Relaxed structures from a DFT study of interstitial Mo inside the layer in free-standing monolayer 2H-WSe2

They can include metastable forms and reference structures, such as a clean host or a free molecule. Learned potentials proposed many of the starting structures, and made any amorphous part.

A slab (MoSe72W36), relaxed in rev-vdW-DF2:
109
Lattice="19.8263 0 0 -9.9132 17.1701 0 0 0 19" pbc="T T F"
Se -1.638 5.025 7.722
Se 14.858 5.018 7.723
Se -8.087 16.11 7.713
Se 1.475 16.108 7.711
Se 3.288 1.898 7.825
Se 6.61 1.908 7.815
Se 9.932 1.897 7.826
Se 16.527 2.21 7.784
Se 1.642 4.766 7.824
Se 4.954 4.76 7.824
Se 8.266 4.759 7.824
Se 11.579 4.764 7.824
Se 3.311 7.623 7.816
Se 6.609 7.616 7.816
Se 9.908 7.622 7.816
Se 0.031 7.707 7.814
Se 13.188 7.704 7.814
Se -3.305 7.758 7.806
Se -4.954 10.521 7.806
Se -1.656 10.52 7.806
Se 1.655 10.499 7.807
Se 4.951 10.469 7.82
Se 8.265 10.47 7.82
Se 11.561 10.498 7.807
Se -6.565 13.309 7.806
Se -0.046 13.309 7.806
Se 3.263 13.323 7.819
Se 6.608 13.299 7.806
Se 9.953 13.324 7.818
Se -3.305 13.35 7.805
Se 4.877 16.126 7.822
Se 8.339 16.126 7.839
Se -4.922 16.201 7.816
Se -1.689 16.201 7.816
Se -0.092 1.844 7.905
Se 13.31 1.838 7.904
W 6.608 0 9.5
W 15.222 0.762 9.5
Mo 17.851 0.79 9.5
W 4.954 2.848 9.5
W 8.266 2.847 9.5
W 1.64 2.856 9.5
W 11.584 2.853 9.5
W -1.667 3.317 9.5
W 14.887 3.306 9.5
W 3.296 5.719 9.5
W 6.61 5.714 9.5
W 9.924 5.718 9.5
W 0.012 5.811 9.5
W 13.208 5.809 9.5
W -3.303 5.884 9.5
W -4.969 8.646 9.5
W -1.641 8.645 9.5
W 1.676 8.614 9.5
W 4.959 8.564 9.5
W 8.26 8.564 9.5
W 11.542 8.613 9.5
W -0.009 11.429 9.5
W 3.287 11.428 9.5
W 6.607 11.415 9.5
W 9.93 11.429 9.5
W 13.225 11.429 9.5
W -3.305 11.46 9.5
W 4.952 14.2 9.5
W 8.261 14.191 9.5
W -8.173 14.273 9.5
W -4.939 14.287 9.5
W -1.671 14.287 9.5
W 1.563 14.272 9.5
W -9.603 16.873 9.5
W 2.991 16.868 9.5
W -6.572 17.135 9.5
W -0.038 17.132 9.5
Se -0.092 1.844 11.096
Se 13.31 1.838 11.096
Se 3.289 1.898 11.175
Se 6.61 1.908 11.186
Se 9.932 1.897 11.174
Se 16.527 2.21 11.217
Se 1.642 4.766 11.177
Se 4.954 4.761 11.176
Se 8.266 4.759 11.176
Se 11.579 4.764 11.176
Se 3.311 7.623 11.185
Se 6.61 7.617 11.185
Se 9.908 7.622 11.184
Se 0.031 7.707 11.186
Se 13.188 7.704 11.186
Se -3.306 7.758 11.195
Se -4.954 10.52 11.194
Se -1.656 10.52 11.194
Se 1.656 10.499 11.194
Se 4.951 10.469 11.181
Se 8.265 10.47 11.18
Se 11.561 10.498 11.193
Se -6.565 13.309 11.194
Se -0.046 13.309 11.194
Se 3.263 13.323 11.181
Se 6.608 13.299 11.194
Se 9.953 13.324 11.183
Se -3.305 13.35 11.195
Se 4.877 16.126 11.178
Se 8.339 16.126 11.161
Se -4.922 16.201 11.184
Se -1.689 16.201 11.185
Se -1.638 5.025 11.278
Se 14.858 5.018 11.277
Se -8.087 16.11 11.287
Se 1.475 16.108 11.289

A slab (MoSe72W36, charge -1, net moment 1 μB), relaxed in rev-vdW-DF2:
109
Lattice="19.8263 0 0 -9.9132 17.1701 0 0 0 19" pbc="T T F"
Se -1.635 5.026 7.716
Se 14.853 5.021 7.716
Se -8.082 16.104 7.711
Se 1.474 16.106 7.709
Se 3.285 1.894 7.823
Se 6.609 1.908 7.817
Se 9.934 1.895 7.823
Se 16.526 2.205 7.791
Se 1.627 4.763 7.83
Se 4.947 4.757 7.825
Se 8.268 4.757 7.825
Se 11.588 4.762 7.829
Se 3.307 7.619 7.816
Se 6.608 7.612 7.818
Se 9.91 7.619 7.816
Se 0.024 7.715 7.809
Se 13.194 7.712 7.809
Se -3.304 7.754 7.819
Se -4.95 10.525 7.801
Se -1.659 10.527 7.8
Se 1.652 10.497 7.809
Se 4.949 10.467 7.821
Se 8.267 10.467 7.822
Se 11.565 10.496 7.809
Se -6.562 13.309 7.808
Se -0.045 13.31 7.808
Se 3.256 13.318 7.812
Se 6.609 13.3 7.814
Se 9.962 13.317 7.811
Se -3.304 13.351 7.804
Se 4.875 16.116 7.834
Se 8.347 16.115 7.848
Se -4.92 16.2 7.816
Se -1.688 16.2 7.815
Se -0.096 1.833 7.906
Se 13.314 1.834 7.905
W 6.61 -0.002 9.5
W 15.22 0.769 9.5
Mo 17.849 0.788 9.5
W 1.633 2.842 9.501
W 4.95 2.845 9.501
W 8.268 2.846 9.5
W 11.588 2.843 9.5
W -1.656 3.319 9.501
W 14.877 3.313 9.5
W 3.291 5.718 9.501
W 6.608 5.709 9.5
W 9.925 5.717 9.5
W -0.011 5.832 9.501
W 13.223 5.828 9.5
W -3.304 5.863 9.5
W 1.672 8.611 9.5
W 4.955 8.561 9.5
W 8.262 8.561 9.5
W 11.547 8.609 9.5
W -4.974 8.659 9.5
W -1.634 8.662 9.5
W -6.594 11.428 9.5
W -0.015 11.43 9.5
W 3.282 11.429 9.5
W 6.607 11.411 9.5
W 9.935 11.428 9.5
W -3.304 11.462 9.5
W 4.933 14.187 9.5
W 8.284 14.179 9.5
W -8.173 14.27 9.5
W -4.934 14.287 9.5
W -1.672 14.287 9.5
W 1.565 14.272 9.5
W -9.594 16.874 9.501
W 2.987 16.871 9.5
W -6.572 17.125 9.501
W -0.037 17.128 9.5
Se -0.096 1.833 11.095
Se 13.314 1.834 11.096
Se 3.285 1.894 11.178
Se 6.609 1.908 11.183
Se 9.934 1.895 11.177
Se 16.526 2.205 11.209
Se 1.627 4.763 11.171
Se 4.947 4.757 11.176
Se 8.268 4.757 11.176
Se 11.588 4.763 11.171
Se 3.307 7.62 11.184
Se 6.608 7.612 11.182
Se 9.91 7.619 11.184
Se 0.024 7.715 11.191
Se 13.194 7.712 11.191
Se -3.304 7.755 11.182
Se -4.95 10.525 11.199
Se -1.659 10.527 11.2
Se 1.652 10.498 11.191
Se 4.949 10.467 11.179
Se 8.267 10.467 11.178
Se 11.565 10.495 11.191
Se -6.562 13.309 11.192
Se -0.045 13.31 11.192
Se 3.256 13.318 11.188
Se 6.609 13.3 11.186
Se 9.962 13.316 11.189
Se -3.303 13.351 11.196
Se 4.875 16.116 11.167
Se 8.347 16.115 11.152
Se -4.92 16.2 11.185
Se -1.688 16.2 11.185
Se -1.635 5.026 11.285
Se 14.852 5.021 11.284
Se -8.082 16.104 11.29
Se 1.474 16.106 11.291

A slab (MoSe72W36, charge -2, net moment 2 μB), relaxed in r2SCAN+rVV10:
109
Lattice="19.7951 0 0 -9.8975 17.143 0 0 0 19" pbc="T T F"
Se -1.64 5.035 7.728
Se 14.839 5.033 7.731
Se -8.075 16.072 7.725
Se 1.476 16.071 7.723
Se 3.278 1.879 7.841
Se 6.6 1.901 7.835
Se 9.922 1.877 7.842
Se 16.498 2.217 7.811
Se 4.937 4.742 7.843
Se 8.262 4.741 7.844
Se 3.302 7.605 7.834
Se 6.599 7.593 7.837
Se 9.896 7.604 7.834
Se 0.026 7.712 7.826
Se 13.172 7.711 7.825
Se -3.299 7.759 7.836
Se 4.943 10.447 7.838
Se 8.253 10.448 7.839
Se -4.944 10.518 7.817
Se -1.655 10.517 7.817
Se 1.653 10.484 7.825
Se 11.544 10.484 7.826
Se -6.554 13.292 7.827
Se -3.3 13.331 7.818
Se -0.045 13.292 7.828
Se 3.256 13.295 7.827
Se 6.598 13.278 7.83
Se 9.94 13.296 7.827
Se -4.913 16.171 7.833
Se -1.685 16.171 7.832
Se -0.105 1.835 7.917
Se 13.308 1.831 7.917
Se 1.616 4.757 7.853
Se 11.585 4.755 7.854
Se 4.866 16.095 7.863
Se 8.333 16.096 7.87
W 15.189 0.79 9.5
Mo 17.823 0.808 9.5
W 1.633 2.831 9.5
W 4.941 2.832 9.5
W 8.259 2.831 9.5
W 11.569 2.828 9.5
W -1.66 3.34 9.5
W 14.862 3.335 9.5
W 3.285 5.707 9.5
W 6.6 5.691 9.5
W 9.915 5.706 9.5
W -0.029 5.835 9.5
W 13.226 5.837 9.5
W -3.295 5.872 9.5
W 4.948 8.546 9.5
W 8.249 8.546 9.5
W 1.671 8.603 9.5
W 11.527 8.602 9.5
W -4.971 8.659 9.5
W -1.628 8.659 9.5
W -6.587 11.414 9.5
W -0.012 11.414 9.5
W 3.28 11.412 9.5
W 6.598 11.392 9.5
W 9.916 11.412 9.5
W -3.299 11.451 9.5
W -8.168 14.249 9.5
W 1.57 14.248 9.5
W 4.927 14.156 9.5
W 8.266 14.154 9.5
W -4.922 14.264 9.5
W -1.677 14.264 9.5
W 2.975 16.85 9.5
W -9.575 16.854 9.5
W -6.57 17.075 9.5
W -3.299 17.138 9.5
W -0.029 17.074 9.5
Se -0.105 1.835 11.082
Se 13.308 1.831 11.083
Se 1.616 4.756 11.147
Se 11.585 4.755 11.146
Se 4.866 16.095 11.137
Se 8.332 16.096 11.129
Se 3.278 1.879 11.159
Se 6.6 1.901 11.166
Se 9.922 1.877 11.158
Se 16.498 2.217 11.189
Se 4.937 4.742 11.157
Se 8.262 4.741 11.156
Se 3.302 7.605 11.166
Se 6.599 7.593 11.163
Se 9.896 7.604 11.166
Se 0.026 7.712 11.174
Se 13.172 7.711 11.176
Se -3.299 7.759 11.164
Se 4.943 10.447 11.162
Se 8.253 10.448 11.162
Se -4.944 10.518 11.183
Se -1.655 10.517 11.182
Se 1.653 10.484 11.175
Se 11.544 10.484 11.174
Se -6.554 13.292 11.173
Se -3.3 13.331 11.182
Se -0.045 13.292 11.172
Se 3.256 13.295 11.173
Se 6.598 13.278 11.17
Se 9.94 13.297 11.173
Se -4.913 16.171 11.167
Se -1.685 16.171 11.168
Se -1.64 5.035 11.272
Se 14.839 5.033 11.27
Se -8.076 16.073 11.275
Se 1.476 16.071 11.277

A slab (MoSe72W36, charge -2, net moment 2 μB), relaxed in rev-vdW-DF2:
109
Lattice="19.8263 0 0 -9.9132 17.1701 0 0 0 19" pbc="T T F"
Se -1.642 5.037 7.704
Se 14.862 5.034 7.708
Se -8.089 16.099 7.704
Se 1.48 16.098 7.702
Se 3.282 1.886 7.823
Se 6.609 1.905 7.818
Se 9.938 1.884 7.824
Se 16.525 2.215 7.797
Se 1.62 4.763 7.835
Se 4.945 4.751 7.827
Se 8.274 4.751 7.828
Se 11.6 4.761 7.836
Se 3.306 7.618 7.817
Se 6.609 7.608 7.821
Se 9.912 7.617 7.818
Se 0.025 7.718 7.812
Se 13.193 7.718 7.811
Se -3.305 7.765 7.823
Se -4.951 10.533 7.799
Se -1.659 10.532 7.799
Se 1.654 10.5 7.809
Se 4.95 10.465 7.822
Se 8.267 10.466 7.822
Se 11.563 10.5 7.81
Se -6.563 13.313 7.811
Se -0.047 13.312 7.812
Se 3.256 13.317 7.809
Se 6.608 13.298 7.815
Se 9.96 13.319 7.809
Se -3.305 13.351 7.8
Se 4.878 16.117 7.846
Se -4.924 16.2 7.819
Se -1.686 16.199 7.818
Se -0.106 1.836 7.908
Se 13.328 1.833 7.907
Se 8.34 16.119 7.856
W 15.218 0.783 9.5
Mo 17.849 0.803 9.5
W 1.635 2.838 9.5
W 4.947 2.839 9.5
W 8.272 2.837 9.5
W 11.587 2.835 9.5
W -1.663 3.346 9.5
W 14.885 3.339 9.5
W 3.29 5.717 9.5
W 6.609 5.702 9.5
W 9.93 5.716 9.5
W -0.026 5.833 9.5
W 13.243 5.835 9.5
W -3.3 5.869 9.5
W 1.673 8.616 9.5
W 4.955 8.56 9.5
W 8.263 8.561 9.5
W 11.545 8.615 9.5
W -4.98 8.672 9.5
W -1.63 8.671 9.5
W -6.595 11.431 9.5
W -0.014 11.43 9.5
W 3.284 11.432 9.5
W 6.608 11.408 9.5
W 9.933 11.432 9.5
W -3.305 11.467 9.5
W 4.929 14.177 9.5
W 8.284 14.175 9.5
W -8.179 14.273 9.5
W -4.929 14.286 9.5
W -1.681 14.286 9.5
W 1.571 14.272 9.5
W -9.588 16.877 9.5
W 2.978 16.872 9.5
W -6.586 17.111 9.5
W -0.024 17.109 9.5
W -3.304 17.167 9.5
Se -0.107 1.836 11.092
Se 13.328 1.833 11.093
Se 8.34 16.12 11.143
Se 3.282 1.886 11.177
Se 6.609 1.905 11.182
Se 9.938 1.884 11.176
Se 16.525 2.215 11.203
Se 1.62 4.763 11.165
Se 4.945 4.751 11.173
Se 8.274 4.751 11.173
Se 11.601 4.761 11.164
Se 3.306 7.618 11.183
Se 6.609 7.608 11.179
Se 9.912 7.617 11.182
Se 0.025 7.718 11.188
Se 13.193 7.718 11.189
Se -3.305 7.765 11.177
Se -4.951 10.533 11.201
Se -1.659 10.532 11.201
Se 1.654 10.5 11.191
Se 4.95 10.465 11.178
Se 8.267 10.466 11.178
Se 11.563 10.5 11.19
Se -6.563 13.313 11.189
Se -0.047 13.313 11.188
Se 3.256 13.317 11.191
Se 6.608 13.299 11.185
Se 9.96 13.319 11.191
Se -3.305 13.351 11.2
Se 4.878 16.117 11.154
Se -4.924 16.2 11.181
Se -1.686 16.199 11.182
Se -1.642 5.037 11.296
Se 14.862 5.034 11.292
Se -8.09 16.099 11.296
Se 1.48 16.098 11.298
